Relaxed point defects in AlIn8Ga3As12 (I-4)

Each is one defect in a periodic cell, named by the atoms that it adds and removes. Nearby atoms may have rearranged, and its site needn't be the most stable one. Unless it was free, the lattice is the bulk crystal's, which may come from another functional.

One Al vacancy (Al3As48Ga12In32, charge -3), loosely relaxed in r2SCAN:
95
Lattice="0 11.9285 0 11.9285 5.9643 0 2.9821 -2.9821 -17.8428" pbc="T T T"
In 5.897 -0.064 -17.751
Al 8.957 2.98 -17.839
Al 8.932 8.947 -17.839
In 11.995 11.989 -17.748
As 4.161 -1.623 -16.563
As 13.729 13.541 -16.55
As 7.598 1.477 -16.403
As 4.322 4.494 -16.415
As 10.312 4.476 -16.409
As 7.579 7.448 -16.406
As 13.565 7.433 -16.414
As 10.291 10.448 -16.403
Ga 3.069 -0.051 -15.033
In 12.008 2.905 -15.043
In 5.954 2.994 -14.977
Ga 2.889 6.007 -15.022
Ga 8.948 5.962 -14.987
In 11.933 8.929 -14.975
In 5.877 9.016 -15.047
Ga 8.946 11.928 -14.943
As 4.412 1.401 -13.516
As 7.514 4.573 -13.515
As 13.487 4.572 -13.546
As 4.4 7.356 -13.541
As 10.374 7.354 -13.509
As 7.496 10.516 -13.523
As 13.475 10.519 -13.511
As 10.387 13.34 -13.517
In 2.98 2.976 -11.977
In 8.949 2.988 -11.983
In 2.978 8.946 -12.01
In 8.936 8.946 -11.986
In 5.966 0.005 -11.932
In 11.945 5.946 -11.942
In 5.945 5.981 -11.943
In 11.921 11.92 -11.933
As 7.392 1.582 -10.373
As 4.539 4.389 -10.375
As 10.504 4.391 -10.37
As 7.385 7.54 -10.373
As 13.349 7.537 -10.37
As 4.533 10.349 -10.38
As 10.495 10.348 -10.371
As 13.35 13.508 -10.382
In 2.981 -0.007 -8.919
Ga 5.964 2.987 -8.921
In 2.974 5.964 -8.928
In 8.948 5.97 -8.915
Ga 11.925 8.946 -8.918
Ga 5.962 8.953 -8.926
In 8.951 11.936 -8.919
Ga 11.931 14.91 -8.921
As 4.557 1.561 -7.471
As 1.402 4.408 -7.466
As 7.373 4.405 -7.468
As 4.557 7.521 -7.48
As 10.526 7.523 -7.462
As 1.401 10.37 -7.462
As 7.369 10.377 -7.475
As 10.528 13.489 -7.464
In 2.966 2.967 -5.901
In 5.96 5.965 -5.868
In 2.985 8.938 -5.91
In 8.944 8.956 -5.911
In 5.966 11.934 -5.865
In 8.966 14.929 -5.897
In 11.93 5.965 -5.836
In 11.928 11.928 -5.847
As 1.586 1.426 -4.304
As 4.383 4.527 -4.329
As 10.344 4.543 -4.3
As 1.576 7.404 -4.314
As 7.545 7.395 -4.336
As 4.382 10.501 -4.335
As 10.35 10.49 -4.313
As 7.548 13.369 -4.328
Ga 2.971 5.95 -2.872
In 5.963 8.947 -2.885
Ga 8.955 11.941 -2.87
In 5.966 2.984 -2.844
Ga 9 6.055 -2.82
In 11.851 8.864 -2.8
Ga 2.927 11.842 -2.819
In 12.007 14.994 -2.797
As 1.495 4.59 -1.436
As 7.483 4.624 -1.432
As 4.46 7.307 -1.433
As 7.466 10.583 -1.431
As 4.449 13.271 -1.435
As 10.434 13.302 -1.435
As 10.569 7.14 -1.287
As 1.361 10.756 -1.283
In 9.011 8.875 -0.092
In 2.916 9.015 -0.091
Al 11.927 11.926 -0.007

One Al vacancy (Al3As48Ga12In32, charge -2, atomic moments summing to 0.6 μB), relaxed in r2SCAN:
95
Lattice="0 11.9285 0 11.9285 5.9643 0 2.9821 -2.9821 -17.8428" pbc="T T T"
Al 8.963 2.99 -17.837
Al 8.925 8.937 -17.836
In 5.907 -0.057 -17.733
In 11.984 11.985 -17.73
As 4.18 -1.612 -16.562
As 13.722 13.525 -16.554
As 7.611 1.489 -16.405
As 4.301 4.5 -16.398
As 10.33 4.468 -16.399
As 13.585 7.42 -16.406
As 7.569 7.456 -16.39
As 10.281 10.435 -16.406
Ga 3.086 -0.056 -15.01
In 12.017 2.884 -15.03
In 5.956 2.991 -14.974
Ga 2.867 6.013 -14.998
Ga 8.952 5.963 -14.983
In 11.934 8.93 -14.972
In 5.877 9.04 -15.027
Ga 8.948 11.93 -14.939
As 13.49 4.565 -13.553
As 4.401 7.358 -13.55
As 4.417 1.407 -13.506
As 7.515 4.575 -13.518
As 10.379 7.352 -13.512
As 7.508 10.521 -13.513
As 13.474 10.506 -13.497
As 10.387 13.337 -13.512
In 2.98 2.971 -11.962
In 8.949 2.985 -11.979
In 2.98 8.943 -12.007
In 8.94 8.945 -11.977
In 5.968 0.004 -11.924
In 11.949 5.942 -11.94
In 5.943 5.983 -11.943
In 11.92 11.919 -11.923
As 7.39 1.584 -10.37
As 4.542 4.392 -10.375
As 10.507 4.389 -10.372
As 7.382 7.539 -10.372
As 13.346 7.532 -10.364
As 4.531 10.349 -10.38
As 10.498 10.345 -10.366
As 13.355 13.509 -10.383
In 2.981 -0.006 -8.918
Ga 5.963 2.99 -8.921
In 2.978 5.967 -8.931
In 8.949 5.97 -8.92
Ga 11.925 8.946 -8.914
Ga 5.96 8.956 -8.924
In 8.945 11.933 -8.92
Ga 11.933 14.907 -8.922
As 4.559 1.562 -7.473
As 1.405 4.413 -7.473
As 7.372 4.406 -7.472
As 4.558 7.522 -7.479
As 10.525 7.521 -7.462
As 1.401 10.369 -7.466
As 7.367 10.375 -7.472
As 10.524 13.486 -7.471
In 2.972 2.98 -5.916
In 5.959 5.963 -5.872
In 2.98 8.938 -5.916
In 8.946 8.956 -5.913
In 5.961 11.934 -5.864
In 11.928 11.931 -5.858
In 8.957 14.916 -5.91
In 11.929 5.962 -5.847
As 1.586 1.439 -4.324
As 4.377 4.533 -4.327
As 10.331 4.541 -4.319
As 1.578 7.4 -4.318
As 7.534 7.402 -4.341
As 4.38 10.495 -4.333
As 10.349 10.502 -4.323
As 7.547 13.365 -4.325
Ga 2.964 5.954 -2.861
In 5.963 8.949 -2.876
Ga 8.954 11.937 -2.865
In 5.967 2.989 -2.849
Ga 8.98 6.036 -2.845
In 11.866 8.881 -2.828
Ga 2.942 11.887 -2.847
In 11.965 14.974 -2.831
As 1.497 4.584 -1.432
As 7.484 4.623 -1.432
As 10.554 7.159 -1.353
As 4.45 7.321 -1.427
As 7.475 10.573 -1.423
As 1.391 10.716 -1.36
As 4.451 13.28 -1.433
As 10.424 13.303 -1.43
In 9.021 8.874 -0.057
In 2.911 9.009 -0.035
Al 11.927 11.927 -0.005

One In vacancy (Al4As48Ga12In31, charge -3), loosely relaxed in r2SCAN:
95
Lattice="0 11.9285 0 11.9285 5.9643 0 2.9821 -2.9821 -17.8428" pbc="T T T"
Al 2.988 8.939 -17.84
In 11.926 11.931 -17.836
As 4.324 -1.485 -16.392
As 7.594 1.494 -16.395
As 4.328 4.475 -16.391
As 10.302 4.474 -16.396
As 7.604 7.45 -16.391
As 13.566 7.45 -16.393
As 10.285 10.441 -16.389
As 13.563 13.416 -16.382
Ga 2.984 0.003 -14.906
In 5.949 2.969 -14.9
In 11.947 3.001 -14.896
Ga 2.985 5.965 -14.914
Ga 8.96 5.964 -14.929
In 5.965 8.946 -14.918
In 11.93 8.948 -14.916
Ga 8.933 11.933 -14.927
As 4.407 1.394 -13.454
As 7.519 4.569 -13.489
As 13.489 4.577 -13.452
As 10.4 7.345 -13.472
As 4.398 7.385 -13.47
As 13.497 10.511 -13.471
As 7.49 10.55 -13.472
As 10.372 13.33 -13.489
In 8.944 8.946 -11.958
In 8.946 2.985 -11.919
In 5.95 5.961 -11.887
In 11.938 11.931 -11.889
In 2.891 2.894 -11.839
In 12.015 6.051 -11.789
In 3.072 9.035 -11.836
In 5.872 11.843 -11.789
As 7.375 1.575 -10.364
As 4.539 4.368 -10.363
As 10.52 4.39 -10.361
As 7.378 7.552 -10.363
As 10.51 10.341 -10.364
As 13.352 13.522 -10.365
As 13.545 7.352 -10.117
As 4.343 10.546 -10.111
Ga 11.989 8.877 -8.997
Ga 5.892 9.012 -8.995
Ga 5.902 2.917 -8.854
In 2.98 5.962 -8.922
In 8.949 5.965 -8.921
In 8.939 11.925 -8.919
Ga 11.991 14.973 -8.851
As 4.375 1.365 -7.737
As 1.593 10.555 -7.732
As 1.403 4.383 -7.484
As 7.36 4.394 -7.482
As 4.557 7.537 -7.48
As 10.539 7.515 -7.479
As 7.352 10.369 -7.48
As 10.532 13.494 -7.481
In 3.07 2.89 -6.062
In 2.893 9.031 -6.055
In 12.021 5.869 -6.008
In 8.948 8.943 -5.977
In 5.874 12.018 -6.009
In 5.953 5.967 -5.91
In 11.939 11.919 -5.909
In 8.947 14.908 -5.938
As 1.59 1.425 -4.395
As 4.364 4.508 -4.384
As 10.368 4.549 -4.373
As 1.595 7.416 -4.38
As 7.552 7.394 -4.357
As 4.375 10.502 -4.394
As 10.34 10.495 -4.355
As 7.523 13.342 -4.375
In 5.963 2.985 -2.931
Ga 2.982 5.964 -2.939
Ga 8.961 5.964 -2.919
In 11.947 8.93 -2.947
In 5.95 8.962 -2.948
Ga 2.982 11.929 -2.944
Ga 8.933 11.929 -2.919
In 11.929 14.908 -2.927
As 1.494 4.623 -1.465
As 7.464 4.618 -1.456
As 4.473 7.307 -1.466
As 10.445 7.309 -1.454
As 1.502 10.582 -1.455
As 7.452 10.58 -1.453
As 4.464 13.275 -1.457
As 10.425 13.276 -1.454
In 2.977 2.984 -0.005
Al 5.967 5.966 -0.005
In 2.985 8.94 -0.003
In 8.951 8.947 -0.007
Al 5.958 11.932 -0.004
Al 11.925 11.927 -0.004

One In vacancy (Al4As48Ga12In31, charge -2, atomic moments summing to 0.6 μB), loosely relaxed in r2SCAN:
95
Lattice="0 11.9285 0 11.9285 5.9643 0 2.9821 -2.9821 -17.8428" pbc="T T T"
Al 2.988 8.937 -17.839
In 11.922 11.931 -17.834
As 4.326 -1.484 -16.393
As 7.596 1.494 -16.399
As 4.328 4.478 -16.391
As 10.302 4.476 -16.398
As 7.606 7.448 -16.39
As 13.565 7.451 -16.394
As 10.283 10.442 -16.385
As 13.563 13.413 -16.381
Ga 2.983 0.003 -14.914
In 5.953 2.974 -14.911
In 11.941 2.996 -14.904
Ga 2.985 5.965 -14.912
Ga 8.962 5.964 -14.93
In 5.964 8.945 -14.923
In 11.93 8.948 -14.919
Ga 8.927 11.935 -14.927
As 4.411 1.397 -13.467
As 7.52 4.572 -13.492
As 13.482 4.577 -13.464
As 10.399 7.349 -13.469
As 4.4 7.389 -13.466
As 7.49 10.545 -13.47
As 13.494 10.511 -13.468
As 10.371 13.327 -13.49
In 8.944 8.947 -11.953
In 8.946 2.986 -11.925
In 5.95 5.961 -11.889
In 11.935 11.93 -11.89
In 2.908 2.897 -11.849
In 12.009 6.038 -11.797
In 3.049 9.033 -11.847
In 5.878 11.86 -11.799
As 7.383 1.575 -10.364
As 4.546 4.366 -10.363
As 10.514 4.389 -10.361
As 7.366 7.562 -10.364
As 10.523 10.329 -10.362
As 13.344 13.523 -10.365
As 13.536 7.359 -10.134
As 4.357 10.535 -10.133
Ga 11.986 8.874 -8.963
Ga 5.899 9.014 -8.96
In 2.98 5.963 -8.928
In 8.939 5.965 -8.923
In 8.951 11.926 -8.921
Ga 5.906 2.912 -8.846
Ga 11.989 14.975 -8.841
As 4.365 1.349 -7.766
As 1.603 10.57 -7.76
As 1.413 4.383 -7.484
As 7.357 4.395 -7.483
As 4.548 7.538 -7.481
As 10.532 7.504 -7.478
As 7.361 10.38 -7.479
As 10.537 13.491 -7.48
In 3.074 2.878 -6.053
In 12.027 5.861 -5.997
In 8.947 8.943 -5.96
In 2.889 9.042 -6.046
In 5.868 12.027 -6
In 5.951 5.966 -5.899
In 11.941 11.918 -5.897
In 8.947 14.908 -5.932
As 1.592 1.42 -4.394
As 4.363 4.504 -4.386
As 10.371 4.544 -4.375
As 1.597 7.419 -4.382
As 7.55 7.393 -4.356
As 4.375 10.507 -4.394
As 10.341 10.495 -4.353
As 7.521 13.345 -4.377
In 5.964 2.985 -2.925
Ga 2.982 5.963 -2.936
Ga 8.964 5.963 -2.916
In 11.946 8.928 -2.942
In 5.949 8.963 -2.944
Ga 2.983 11.928 -2.934
Ga 8.93 11.932 -2.915
In 11.928 14.906 -2.92
As 1.493 4.623 -1.466
As 7.467 4.618 -1.459
As 4.473 7.307 -1.468
As 10.446 7.308 -1.454
As 1.503 10.58 -1.453
As 7.451 10.581 -1.455
As 4.465 13.276 -1.456
As 10.422 13.277 -1.453
In 2.977 2.985 -0.007
Al 5.969 5.967 -0.007
In 2.987 8.939 -0.003
In 8.952 8.948 -0.009
Al 5.958 11.933 -0.002
Al 11.924 11.929 -0.004

One interstitial As atom (Al4As49Ga12In32, charge +1), relaxed in r2SCAN:
97
Lattice="0 11.9285 0 11.9285 5.9643 0 2.9821 -2.9821 -17.8428" pbc="T T T"
In 5.939 0.03 -17.836
In 12.045 5.949 -17.783
As 13.408 7.934 -16.578
As 4.509 -1.841 -16.507
As 10.212 10.518 -16.455
As 7.577 1.524 -16.401
As 10.358 4.439 -16.393
As 4.365 4.539 -16.442
As 7.678 7.389 -16.431
As 13.548 13.353 -16.427
As 14.26 4.745 -15.561
Ga 2.971 0.96 -15.005
In 6.054 3.136 -14.98
Ga 9.033 5.944 -14.976
Ga 2.982 5.953 -14.981
Ga 8.846 11.912 -14.973
In 11.786 2.748 -14.926
In 6.08 8.753 -14.862
In 11.802 9.162 -14.897
As 7.614 4.606 -13.484
As 4.444 7.251 -13.483
As 10.435 7.372 -13.536
As 7.508 10.469 -13.504
As 13.489 10.585 -13.478
As 4.55 1.64 -13.393
As 13.404 4.152 -13.354
As 10.262 13.192 -13.448
In 11.994 5.959 -11.968
In 8.958 2.961 -11.936
In 2.974 3.106 -11.866
In 6.018 5.917 -11.874
In 8.988 8.919 -11.947
In 5.975 11.867 -11.914
In 11.929 11.928 -11.862
In 3.101 8.756 -11.824
As 7.381 1.555 -10.376
As 10.561 4.377 -10.403
As 7.424 7.529 -10.367
As 13.39 7.52 -10.388
As 10.519 10.329 -10.353
As 4.574 4.42 -10.292
As 4.562 10.329 -10.343
As 13.357 13.448 -10.284
In 2.996 -0.015 -8.91
Ga 5.975 2.949 -8.908
In 8.982 5.933 -8.942
Ga 6.015 8.933 -8.912
Ga 11.942 8.91 -8.939
In 8.958 11.923 -8.924
Ga 11.944 14.916 -8.903
In 3.002 5.951 -8.829
As 4.575 1.534 -7.473
As 1.414 4.348 -7.478
As 7.393 4.382 -7.498
As 4.605 7.53 -7.459
As 10.541 7.503 -7.504
As 1.429 10.359 -7.466
As 7.398 10.364 -7.476
As 10.53 13.484 -7.48
In 8.975 8.926 -5.954
In 3.008 2.961 -5.931
In 6.006 5.948 -5.891
In 11.953 5.981 -5.91
In 3.025 8.947 -5.926
In 5.983 11.911 -5.888
In 11.937 11.892 -5.923
In 8.947 14.896 -5.933
As 4.41 4.519 -4.359
As 10.342 4.573 -4.402
As 1.624 7.339 -4.405
As 7.573 7.396 -4.356
As 10.354 10.486 -4.363
As 1.602 1.426 -4.349
As 4.415 10.497 -4.332
As 7.544 13.347 -4.342
In 11.95 14.909 -3.079
In 5.967 2.971 -2.894
Ga 3.019 5.946 -2.914
Ga 8.963 5.974 -2.909
In 6.007 8.947 -2.901
In 11.942 8.943 -2.929
Ga 2.998 11.925 -2.917
Ga 8.942 11.901 -2.922
As 1.521 10.489 -1.568
As 10.434 13.358 -1.605
As 1.487 4.637 -1.462
As 7.473 4.626 -1.468
As 4.502 7.295 -1.471
As 10.483 7.292 -1.46
As 7.509 10.555 -1.424
As 4.445 13.274 -1.433
Al 0.041 6.169 -0.161
In 3.029 8.955 -0.061
Al 0.021 11.764 -0.116
In 8.949 14.887 -0.067
Al 5.991 5.966 -0.017
Al 5.978 11.915 -0.03

One interstitial As atom (Al4As49Ga12In32, charge +3), relaxed in r2SCAN:
97
Lattice="0 11.9285 0 11.9285 5.9643 0 2.9821 -2.9821 -17.8428" pbc="T T T"
As 4.324 -1.483 -16.408
As 7.599 1.49 -16.413
As 4.34 4.468 -16.416
As 10.294 4.484 -16.418
As 7.608 7.446 -16.404
As 13.567 7.437 -16.418
As 10.289 10.444 -16.416
As 13.568 13.409 -16.41
Ga 2.987 0.005 -14.973
In 5.97 2.981 -14.961
In 11.931 2.986 -14.995
Ga 2.997 5.959 -14.997
Ga 8.953 5.959 -14.975
In 5.964 8.945 -14.988
In 11.931 8.94 -15.003
Ga 8.942 11.928 -14.995
As 13.516 10.497 -13.56
As 10.341 13.36 -13.555
As 4.406 1.398 -13.525
As 7.527 4.571 -13.527
As 13.46 4.574 -13.534
As 4.44 7.326 -13.534
As 10.406 7.354 -13.536
As 7.489 10.565 -13.536
In 8.846 8.875 -12.108
In 3.079 9.01 -12.102
In 11.929 11.927 -12.106
In 2.995 2.979 -11.99
In 8.93 2.986 -11.988
In 5.911 -0.019 -11.933
In 6.016 5.979 -11.931
In 11.929 5.961 -11.932
As 7.333 1.599 -10.416
As 4.59 4.366 -10.416
As 10.48 4.405 -10.402
As 13.377 7.521 -10.403
As 7.412 7.561 -10.353
As 4.517 10.331 -10.353
As 10.486 10.354 -10.354
As 13.371 13.505 -10.356
In 2.973 0.001 -8.923
Ga 5.964 2.986 -8.92
In 3.185 5.955 -8.915
In 8.962 5.966 -8.923
Ga 11.936 8.804 -8.92
Ga 5.967 8.95 -8.926
In 8.741 11.945 -8.911
As 11.921 11.924 -8.924
Ga 11.929 15.055 -8.922
As 4.558 1.561 -7.497
As 1.423 4.397 -7.468
As 7.375 4.407 -7.497
As 10.515 13.5 -7.465
As 4.611 7.545 -7.431
As 10.506 7.5 -7.442
As 1.429 10.394 -7.443
As 7.322 10.351 -7.428
In 6.005 5.965 -5.855
In 11.932 5.963 -5.859
In 2.996 8.949 -5.913
In 8.941 8.947 -5.914
In 5.924 11.929 -5.854
In 3.096 2.9 -5.804
In 8.834 3.062 -5.806
In 11.935 11.93 -5.694
As 1.563 1.429 -4.312
As 10.372 4.532 -4.313
As 4.408 4.563 -4.313
As 1.624 7.428 -4.29
As 7.564 7.399 -4.324
As 4.371 10.496 -4.319
As 10.311 10.47 -4.292
As 7.521 13.332 -4.314
In 5.965 2.981 -2.854
Ga 2.995 5.967 -2.853
Ga 8.95 5.968 -2.881
In 5.969 8.947 -2.886
In 11.929 8.948 -2.853
Ga 2.981 11.922 -2.874
Ga 8.938 11.929 -2.855
In 11.933 14.909 -2.847
As 1.504 4.619 -1.437
As 7.47 4.624 -1.442
As 4.479 7.318 -1.437
As 10.434 7.302 -1.438
As 1.503 10.587 -1.429
As 7.456 10.579 -1.437
As 4.459 13.27 -1.439
As 10.43 13.269 -1.432
In 2.984 2.981 0.001
Al 0.004 5.958 -0.001
Al 5.967 5.965 -0.005
In 2.99 8.945 0.001
In 8.946 8.942 -0.014
Al 0.002 11.926 0.001
Al 5.96 11.926 -0.005
In 8.945 14.912 -0.005

One interstitial As atom (Al4As49Ga12In32, charge -1), loosely relaxed in r2SCAN:
97
Lattice="0 11.9285 0 11.9285 5.9643 0 2.9821 -2.9821 -17.8428" pbc="T T T"
In 11.924 11.935 -17.837
As 4.256 -1.449 -16.466
As 10.275 4.506 -16.493
As 7.589 1.511 -16.416
As 4.349 4.479 -16.441
As 7.58 7.442 -16.435
As 13.551 7.487 -16.38
As 10.281 10.451 -16.413
As 13.573 13.433 -16.433
In 5.893 8.97 -15.063
In 11.916 3.041 -15.036
Ga 8.939 5.936 -15.005
Ga 3.003 5.959 -15.008
Ga 8.939 11.95 -14.976
Ga 2.976 0.024 -14.942
In 5.946 2.985 -14.938
In 11.902 8.973 -14.911
As 10.322 7.329 -13.553
As 4.409 7.378 -13.553
As 7.435 10.517 -13.642
As 13.497 10.595 -13.552
As 10.406 13.393 -13.605
As 4.41 1.402 -13.483
As 7.517 4.56 -13.514
As 13.453 4.59 -13.526
In 8.937 2.936 -11.963
In 2.917 2.984 -11.97
In 8.832 8.927 -12.017
In 2.967 8.951 -12.003
In 5.953 5.977 -11.943
In 11.922 6.011 -11.899
In 6.041 11.94 -11.908
In 11.919 11.999 -11.91
As 11.31 9.531 -10.935
As 9.472 11.323 -10.936
As 10.492 4.389 -10.384
As 4.446 4.467 -10.395
As 7.398 7.512 -10.351
As 4.613 10.291 -10.412
As 13.323 13.553 -10.352
As 7.274 1.709 -10.304
As 13.503 7.393 -10.307
In 3.114 -0.114 -8.902
Ga 5.847 3.1 -8.93
In 2.925 6.002 -8.915
In 8.967 5.953 -8.92
Ga 5.981 8.918 -8.924
Ga 11.904 14.953 -8.916
Ga 12.058 8.817 -8.815
In 8.773 12.102 -8.656
As 4.556 1.575 -7.462
As 7.337 4.44 -7.475
As 4.54 7.531 -7.47
As 1.41 10.377 -7.461
As 1.407 4.423 -7.429
As 10.52 7.499 -7.43
As 7.301 10.345 -7.39
As 10.536 13.563 -7.391
In 2.981 2.984 -5.914
In 8.91 3.042 -5.903
In 5.945 5.986 -5.878
In 11.932 5.958 -5.854
In 2.97 8.949 -5.923
In 8.945 8.943 -5.91
In 11.919 11.942 -5.851
In 5.923 11.95 -5.838
As 1.576 1.443 -4.327
As 4.38 4.538 -4.334
As 10.33 4.557 -4.311
As 1.576 7.408 -4.328
As 7.529 7.405 -4.335
As 4.345 10.512 -4.318
As 10.327 10.513 -4.332
As 7.536 13.378 -4.337
In 5.954 2.988 -2.888
Ga 2.973 5.97 -2.904
Ga 8.923 5.987 -2.889
In 5.96 8.969 -2.902
In 11.918 8.961 -2.9
Ga 2.962 11.945 -2.878
Ga 8.934 11.954 -2.898
In 11.913 14.917 -2.888
As 1.486 4.633 -1.457
As 7.457 4.618 -1.45
As 4.464 7.314 -1.479
As 10.4 7.341 -1.461
As 1.48 10.597 -1.45
As 7.449 10.617 -1.46
As 4.45 13.288 -1.437
As 10.423 13.279 -1.443
In 2.968 3.007 -0.001
Al 5.949 5.966 -0.035
Al 11.889 5.982 -0.043
In 2.984 8.946 -0.039
In 8.948 9.003 -0.012
Al 5.949 11.938 -0.002
Al 11.92 11.934 -0.002

One interstitial As atom (Al4As49Ga12In32, charge -3), loosely relaxed in r2SCAN:
97
Lattice="0 11.9285 0 11.9285 5.9643 0 2.9821 -2.9821 -17.8428" pbc="T T T"
In 6.107 -0.002 -17.825
Al 8.961 2.957 -17.813
In 5.924 5.924 -17.832
Al 14.887 8.887 -17.8
Al 9.168 8.709 -17.658
In 12.017 11.78 -17.582
As 9.466 11.073 -17.203
As 4.416 -1.469 -16.395
As 4.208 4.539 -16.382
As 10.284 4.495 -16.382
As 7.562 7.347 -16.36
As 13.605 7.355 -16.381
As 13.64 13.546 -16.391
As 7.594 1.563 -16.286
In 11.147 8.347 -15.765
As 11.628 10.777 -15.068
In 5.862 3.031 -14.996
In 6.049 8.975 -14.96
Ga 3.02 -0.045 -14.949
In 11.924 3.01 -14.936
Ga 8.874 5.881 -14.854
Ga 3.011 6.125 -14.882
Ga 9.155 11.877 -14.899
As 4.399 1.392 -13.495
As 13.489 4.574 -13.472
As 10.328 7.26 -13.451
As 4.488 7.463 -13.454
As 7.598 10.546 -13.492
As 7.401 4.527 -13.444
As 13.546 10.703 -13.44
As 10.37 13.45 -13.393
In 2.942 2.982 -11.995
In 8.988 8.93 -11.963
In 6.005 0.014 -11.936
In 8.914 3.06 -11.896
In 5.955 5.999 -11.86
In 11.915 5.95 -11.878
In 2.995 8.986 -11.93
In 11.979 12.043 -11.848
As 4.517 4.38 -10.362
As 13.346 7.551 -10.352
As 10.532 10.38 -10.369
As 7.384 1.584 -10.338
As 10.493 4.417 -10.287
As 7.397 7.577 -10.326
As 4.565 10.393 -10.344
As 13.382 13.584 -10.276
In 2.985 0.023 -8.905
Ga 5.949 2.987 -8.913
In 2.991 5.969 -8.905
In 8.934 5.999 -8.876
Ga 5.962 8.964 -8.891
Ga 11.929 8.968 -8.912
In 8.955 11.93 -8.923
Ga 11.911 14.941 -8.855
As 1.42 4.413 -7.453
As 7.363 4.396 -7.465
As 10.521 7.556 -7.456
As 7.368 10.4 -7.453
As 4.56 1.572 -7.446
As 4.568 7.514 -7.448
As 1.401 10.402 -7.441
As 10.519 13.479 -7.443
In 3.001 3 -5.887
In 5.961 5.931 -5.852
In 11.902 5.982 -5.86
In 2.966 8.935 -5.926
In 8.949 8.976 -5.915
In 11.942 11.93 -5.86
In 8.927 14.895 -5.902
In 5.96 11.942 -5.841
As 7.563 7.381 -4.376
As 4.347 10.494 -4.356
As 1.553 1.453 -4.35
As 4.42 4.501 -4.265
As 10.335 4.524 -4.338
As 1.58 7.396 -4.31
As 10.364 10.506 -4.323
As 7.529 13.373 -4.289
Ga 2.994 5.958 -2.865
Ga 8.919 5.955 -2.889
In 5.944 8.912 -2.949
Ga 2.944 11.948 -2.921
Ga 8.93 11.905 -2.891
In 11.956 8.978 -2.849
In 11.883 14.887 -2.849
In 5.98 2.942 -2.697
As 10.491 7.261 -1.496
As 7.495 10.464 -1.528
As 1.499 10.559 -1.47
As 1.543 4.619 -1.39
As 7.569 4.617 -1.363
As 4.481 7.301 -1.434
As 4.464 13.103 -1.412
As 10.409 13.217 -1.399
Al 0.085 0.042 -0.004
In 9.014 8.873 -0.036

One interstitial As atom (Al4As49Ga12In32, charge +2, atomic moments summing to 0.5 μB), loosely relaxed in r2SCAN:
97
Lattice="0 11.9285 0 11.9285 5.9643 0 2.9821 -2.9821 -17.8428" pbc="T T T"
As 4.324 -1.488 -16.411
As 7.598 1.489 -16.41
As 4.352 4.462 -16.414
As 10.296 4.48 -16.418
As 7.618 7.432 -16.402
As 13.575 7.439 -16.425
As 10.297 10.438 -16.41
As 13.571 13.403 -16.406
Ga 2.991 0.008 -14.976
In 11.934 2.985 -14.992
Ga 8.958 5.947 -14.959
Ga 3.008 5.954 -14.997
In 5.967 8.935 -14.997
In 11.933 8.925 -14.997
Ga 8.943 11.925 -14.994
In 5.977 2.977 -14.944
As 13.548 10.463 -13.566
As 4.412 1.391 -13.517
As 7.539 4.556 -13.502
As 13.459 4.59 -13.544
As 4.452 7.321 -13.535
As 10.408 7.346 -13.525
As 7.482 10.56 -13.548
As 10.349 13.351 -13.55
In 8.842 8.883 -12.108
In 3.088 9.03 -12.125
In 11.959 11.905 -12.139
In 3.013 2.961 -11.953
In 8.952 2.97 -11.955
In 5.926 -0.021 -11.921
In 6.006 5.958 -11.911
In 11.945 5.97 -11.907
As 7.343 1.594 -10.394
As 4.572 4.377 -10.381
As 10.497 4.404 -10.381
As 7.417 7.546 -10.357
As 13.383 7.525 -10.368
As 4.529 10.326 -10.352
As 10.471 10.259 -10.368
As 13.451 13.551 -10.391
As 11.624 12.208 -9.261
In 3.003 0.005 -8.907
Ga 5.957 2.983 -8.905
In 3.085 5.941 -8.894
In 8.969 5.971 -8.902
Ga 5.962 8.921 -8.923
Ga 11.965 8.865 -8.884
In 8.726 11.934 -8.869
Ga 11.948 15.066 -8.887
As 4.569 1.56 -7.466
As 1.41 4.419 -7.464
As 7.354 4.431 -7.488
As 4.588 7.525 -7.443
As 10.533 7.501 -7.439
As 7.312 10.318 -7.407
As 1.45 10.407 -7.415
As 10.482 13.549 -7.382
In 2.992 2.972 -5.907
In 3.005 8.934 -5.899
In 8.961 8.929 -5.902
In 8.82 3.088 -5.809
In 5.973 5.967 -5.841
In 11.938 5.973 -5.828
In 5.929 11.93 -5.843
In 11.939 11.923 -5.788
As 1.596 1.434 -4.312
As 4.392 4.524 -4.328
As 10.367 4.536 -4.297
As 1.61 7.401 -4.307
As 7.563 7.388 -4.319
As 4.377 10.491 -4.306
As 10.337 10.482 -4.31
As 7.528 13.337 -4.306
In 5.953 2.975 -2.863
Ga 3.004 5.954 -2.881
Ga 8.948 5.965 -2.867
In 5.978 8.943 -2.883
In 11.938 8.94 -2.873
Ga 2.982 11.923 -2.87
Ga 8.954 11.924 -2.87
In 11.944 14.898 -2.863
As 1.51 4.617 -1.445
As 7.465 4.612 -1.437
As 4.482 7.306 -1.445
As 10.439 7.303 -1.436
As 1.505 10.578 -1.429
As 7.467 10.582 -1.439
As 4.464 13.262 -1.425
As 10.438 13.267 -1.435
In 2.982 2.981 -0.002
Al 0.014 5.957 -0.009
Al 5.967 5.96 -0.006
In 2.999 8.936 -0.006
In 8.952 8.942 -0.015
Al 0.003 11.92 -0.001
Al 5.969 11.919 0.001
In 8.951 14.905 -0.007
